Relaxed surfaces of MgCuSb (F-43m)

Miller indices refer to the conventional cell with roughly a = 6.1 Å. A slab's termination, or an adsorbate's site, needn't be the most stable one. Unless it was free, the lattice is the bulk crystal's, which may come from another functional.

A (110) slab with Mg2Sb2 beyond the crystal's formula (Cu5Mg7Sb7), relaxed in r2SCAN:
19
Lattice="4.3742 0 0 0 6.1861 0 0 0 27.4427" pbc="T T F"
Sb 0 3.285 7.019
Mg 0 0.421 7.545
Mg 2.187 2.874 8.944
Cu 0 4.51 9.34
Sb 2.187 6.081 9.432
Cu 2.187 1.547 11.502
Sb 0 3.047 11.542
Mg 0 6.129 11.534
Mg 2.187 3.041 13.721
Cu 0 4.59 13.721
Sb 2.187 6.153 13.721
Cu 2.187 1.547 15.94
Sb 0 3.047 15.901
Mg 0 6.129 15.908
Sb 2.187 6.081 18.011
Cu 0 4.51 18.103
Mg 2.187 2.874 18.499
Mg 0 0.421 19.898
Sb 0 3.285 20.423

A (110) slab with Cu2Sb4 beyond the crystal's formula (Cu7Mg5Sb9), relaxed in r2SCAN:
21
Lattice="4.3742 0 0 0 6.1861 0 0 0 27.4427" pbc="T T F"
Sb 0 5.958 6.701
Sb 0 3.035 7.091
Cu 2.187 1.331 7.173
Mg 2.187 3.096 9.208
Cu 0 4.737 9.221
Sb 2.187 0.035 9.451
Mg 0 0.064 11.52
Cu 2.187 1.643 11.544
Sb 0 3.173 11.512
Sb 2.187 0.087 13.721
Mg 2.187 3.179 13.721
Cu 0 4.72 13.721
Mg 0 0.064 15.923
Cu 2.187 1.643 15.898
Sb 0 3.173 15.931
Sb 2.187 0.035 17.992
Mg 2.187 3.096 18.235
Cu 0 4.737 18.222
Cu 2.187 1.331 20.27
Sb 0 3.035 20.352
Sb 0 5.958 20.741

A (110) slab with Mg2Sb2 beyond the crystal's formula (Cu8Mg10Sb10), relaxed in r2SCAN:
28
Lattice="6.1861 0 0 0 8.7485 0 0 0 25.2556" pbc="T T F"
Sb 3.294 8.724 7.103
Mg 0.497 8.74 7.636
Mg 2.939 2.071 9.098
Mg 2.93 6.673 9.123
Cu 4.609 0.002 9.395
Sb 6.115 2.252 9.368
Sb 6.109 6.507 9.437
Cu 4.662 4.372 9.498
Sb 3.022 4.367 11.446
Sb 3.046 0.013 11.546
Mg 6.12 0.016 11.52
Cu 1.515 2.178 11.513
Cu 1.517 6.581 11.547
Mg 0.009 4.37 11.618
Mg 3.102 6.565 13.638
Cu 4.608 0.01 13.743
Mg 3.027 2.171 13.735
Sb 6.139 2.174 13.709
Cu 4.61 4.355 13.709
Sb 6.115 6.569 13.81
Sb 3.016 4.429 15.819
Cu 1.569 6.564 15.757
Cu 1.516 2.185 15.86
Sb 3.022 8.683 15.887
Mg 6.023 4.262 16.133
Mg 6.032 0.116 16.158
Mg 3.591 2.195 17.619
Sb 0.201 2.211 18.153

A (110) slab with Mg4Sb4 beyond the crystal's formula (Cu8Mg12Sb12), relaxed in r2SCAN:
32
Lattice="6.1861 0 0 0 8.7485 0 0 0 27.4427" pbc="T T F"
Sb 3.347 0 7.149
Mg 0.576 0 7.724
Mg 2.939 2.011 9.228
Mg 2.939 6.738 9.228
Cu 4.635 0 9.428
Sb 6.124 2.24 9.416
Sb 6.124 6.509 9.416
Mg 5.996 4.374 11.359
Mg 0 0 11.493
Cu 1.511 2.194 11.542
Sb 3.027 4.374 11.487
Cu 1.511 6.555 11.542
Sb 3.075 0 11.619
Cu 4.645 0 13.721
Mg 3.048 2.246 13.721
Sb 6.157 2.194 13.721
Cu 4.635 4.374 13.721
Mg 3.048 6.502 13.721
Sb 6.157 6.554 13.721
Sb 3.075 0 15.823
Mg 0 0 15.949
Cu 1.511 2.194 15.901
Cu 1.511 6.555 15.901
Sb 3.027 4.374 15.955
Mg 5.996 4.374 16.084
Cu 4.635 0 18.015
Sb 6.124 2.24 18.027
Sb 6.124 6.509 18.027
Mg 2.939 2.011 18.215
Mg 2.939 6.738 18.215
Mg 0.576 0 19.719
Sb 3.347 0 20.293

A (110) slab with Mg2Sb2 beyond the crystal's formula (Cu8Mg10Sb10), relaxed in r2SCAN:
28
Lattice="7.5764 0 0 2.5255 7.1431 0 0 0 23.0685" pbc="T T F"
Sb 2.564 1.955 7.021
Sb 7.749 5.338 7.021
Mg 0.202 0.031 7.367
Cu 7.697 2.764 7.373
Mg 5.147 3.752 7.367
Mg 6.107 6.997 8.861
Sb 6.24 1.733 9.326
Cu 3.715 2.565 9.355
Mg 1.293 3.593 9.434
Sb 3.735 5.32 9.384
Cu 8.708 6.219 9.355
Sb 2.494 1.717 11.534
Cu 7.542 2.654 11.534
Mg 4.984 3.532 11.534
Sb 7.501 5.351 11.534
Cu 5.053 6.251 11.534
Mg 10.042 7.093 11.534
Mg 1.293 3.593 13.634
Sb 6.24 1.733 13.742
Cu 3.715 2.565 13.714
Sb 3.735 5.32 13.685
Cu 8.708 6.219 13.714
Mg 6.107 6.997 14.207
Mg 0.202 0.031 15.702
Cu 7.697 2.764 15.696
Mg 5.147 3.752 15.702
Sb 2.564 1.955 16.047
Sb 7.749 5.338 16.047

A (110) slab with Mg2Sb4 beyond the crystal's formula (Cu8Mg10Sb12), relaxed in r2SCAN:
30
Lattice="7.5764 0 0 2.5255 7.1431 0 0 0 25.2556" pbc="T T F"
Sb 8.047 5.68 7.01
Sb 2.578 1.842 7.097
Mg 0.28 0.196 7.449
Mg 8.583 3.492 8.9
Mg 6.158 6.935 8.885
Cu 3.694 2.615 9.28
Cu 8.813 6.225 9.409
Sb 6.209 1.753 9.462
Sb 3.739 5.275 9.454
Sb 2.485 1.764 11.523
Cu 7.568 2.681 11.52
Mg 4.993 3.531 11.521
Sb 7.556 5.334 11.548
Cu 5.067 6.249 11.509
Mg 10.086 7.128 11.535
Sb 6.274 1.764 13.732
Cu 3.78 2.681 13.735
Mg 8.781 3.531 13.734
Sb 3.768 5.334 13.707
Cu 8.855 6.249 13.747
Mg 6.298 7.128 13.721
Sb 2.42 1.753 15.794
Sb 7.527 5.275 15.802
Cu 5.025 6.225 15.847
Cu 7.482 2.615 15.975
Mg 4.794 3.492 16.356
Mg 9.946 6.935 16.37
Mg 4.068 0.196 17.807
Sb 6.367 1.842 18.159
Sb 4.258 5.68 18.246
